Relaxed structures: P4/mmm BaNb7O9(001) on Pm-3m BaZrO3(100)

1 cell of BaNb7O9(001) on 1 of BaZrO3(100), with [010] along [010]; the film is strained by +0.1% and +0.1% in the plane and +0.1% along its normal. The learned potential PET-MAD placed the film on the substrate, for up to three pairs of terminations. DFT then relaxed up to 6 Å on each side of the interface, with the rest of the substrate held and the rest of the film rigid, and the same atoms of each slab alone.

The interface (Ba6Nb7O24Zr5), relaxed in r2SCAN+rVV10:
42
Lattice="4.1947 0 0 0 4.1947 0 0 0 44.8" pbc="T T F"
O 2.089 2.092 6.711
Ba 0.007 0.002 6.861
Zr 2.098 2.097 8.753
O 4.193 2.091 8.778
O 2.095 4.192 8.778
O 2.097 2.096 10.903
Ba 0 4.194 10.926
O 2.097 0 12.993
O 0 2.097 12.993
Zr 2.097 2.097 12.993
Ba 0 0 15.09
O 2.097 2.097 15.09
O 2.097 0 17.188
O 0 2.097 17.188
Zr 2.097 2.097 17.188
Ba 0 0 19.285
O 2.097 2.097 19.285
O 0 2.096 21.381
Zr 2.097 2.098 21.382
O 2.098 4.194 21.38
Ba 4.194 0.003 23.472
O 2.098 2.096 23.478
O 0 2.095 25.573
Zr 2.096 2.099 25.579
O 2.098 4.194 25.572
Ba 0 0.002 27.633
O 2.097 2.097 27.663
O 4.194 2.096 29.656
O 2.095 4.194 29.656
Nb 2.096 2.098 29.762
Nb 4.192 2.097 31.743
Nb 2.096 4.193 31.743
O 4.193 4.194 31.799
Nb 2.099 2.099 33.835
O 2.091 0.003 33.869
O 0 2.094 33.869
O 0 0.001 35.893
Nb 4.19 2.099 36.058
Nb 2.099 4.183 36.058
Nb 2.1 2.105 37.958
O 2.095 0.001 38.088
O 4.191 2.101 38.086

The strained slab of P4/mmm BaNb7O9(001) alone (BaNb7O9), relaxed in r2SCAN+rVV10:
17
Lattice="4.1947 0 0 0 4.1947 0 0 0 24" pbc="T T F"
O 2.096 2.098 6.783
Ba 4.192 4.194 6.91
O 2.095 0 8.755
Nb 2.095 2.097 8.842
O 4.193 2.097 8.755
O 4.192 0 10.895
Nb 4.192 2.097 10.861
Nb 2.095 4.194 10.861
Nb 2.098 2.099 12.944
O 2.09 0.003 12.977
O 4.194 2.094 12.977
O 4.194 0.001 15.001
Nb 4.189 2.099 15.166
Nb 2.098 4.183 15.166
Nb 2.099 2.105 17.066
O 2.094 0.001 17.197
O 4.19 2.101 17.194

The interface (Ba6Nb7O24Zr5), relaxed in r2SCAN+rVV10:
42
Lattice="4.1947 0 0 0 4.1947 0 0 0 44.8" pbc="T T F"
O 0.002 2.095 6.817
Zr 2.095 2.093 6.845
O 2.101 4.192 6.818
O 2.1 2.096 8.828
Ba 4.193 4.192 8.752
O 0.001 2.095 10.938
Zr 2.095 2.096 10.948
O 2.1 4.194 10.94
Ba 0 0 13.023
O 2.097 2.097 13.023
O 2.097 0 15.12
O 0 2.097 15.12
Zr 2.097 2.097 15.12
Ba 0 0 17.218
O 2.097 2.097 17.218
O 2.097 0 19.315
O 0 2.097 19.315
Zr 2.097 2.097 19.315
Ba 0.001 0.001 21.406
O 2.097 2.096 21.411
O 0.001 2.095 23.506
Zr 2.097 2.097 23.512
O 2.098 4.194 23.506
Ba 0 0 25.567
O 2.098 2.097 25.597
O 0.001 2.096 27.587
O 2.098 4.194 27.587
Nb 2.098 2.097 27.695
Nb 0.001 2.097 29.671
O 0.001 4.194 29.749
Nb 2.098 4.194 29.671
O 2.098 0 31.802
O 0.001 2.096 31.802
Nb 2.098 2.098 31.806
O 4.193 0.003 33.842
Nb 0.002 2.1 33.927
Nb 2.098 4.19 33.926
Nb 2.096 2.104 35.921
O 2.095 0.004 36.033
O 4.193 2.103 36.032
Ba 0 0.006 37.86
O 2.089 2.105 37.967

The strained slab of P4/mmm BaNb7O9(001) alone (BaNb7O9), relaxed in r2SCAN+rVV10:
17
Lattice="4.1947 0 0 0 4.1947 0 0 0 24" pbc="T T F"
O 0.007 2.093 6.84
O 2.103 4.191 6.84
Nb 2.104 2.094 6.945
Nb 0.007 2.093 8.865
Nb 2.104 4.185 8.865
O 0.007 4.191 8.99
O 0.007 2.092 11.031
Nb 2.104 2.095 11.036
O 2.104 4.192 11.031
O 0.005 0 13.068
Nb 0.009 2.096 13.153
Nb 2.104 4.186 13.153
Nb 2.103 2.1 15.147
O 2.102 0.001 15.259
O 0.005 2.099 15.258
Ba 0.006 0.002 17.086
O 2.096 2.101 17.194

The interface (Ba6Nb7O24Zr5), relaxed in r2SCAN+rVV10:
42
Lattice="4.1947 0 0 0 4.1947 0 0 0 44.8" pbc="T T F"
O 2.089 2.092 6.635
Ba 0.007 0.002 6.785
Zr 2.098 2.097 8.677
O 4.193 2.091 8.703
O 2.095 4.192 8.703
O 2.097 2.096 10.827
Ba 0 4.194 10.85
O 2.097 0 12.917
O 0 2.097 12.917
Zr 2.097 2.097 12.917
Ba 0 0 15.014
O 2.097 2.097 15.014
O 2.097 0 17.112
O 0 2.097 17.112
Zr 2.097 2.097 17.112
Ba 0 0 19.209
O 2.097 2.097 19.209
O 2.099 0 21.325
O 0.001 2.097 21.279
Zr 2.097 2.098 21.299
O 2.103 2.098 23.408
Ba 4.19 4.194 23.436
O 0.009 2.097 25.262
Zr 2.086 2.097 25.45
O 2.114 0 25.644
O 2.123 2.097 27.709
O 0.031 0 27.809
Nb 2.13 0 27.852
Nb 0.032 0 29.821
Nb 2.13 2.097 29.805
O 0.032 2.098 29.916
O 2.13 2.099 31.945
O 0.032 0 31.968
Nb 2.129 0.001 31.96
O 0.03 2.102 33.995
Nb 0.034 0.004 34.079
Nb 2.129 2.094 34.079
Nb 2.128 0.008 36.074
O 0.03 0.007 36.185
O 2.127 2.103 36.186
Ba 0.032 2.104 38.012
O 2.121 0.009 38.12
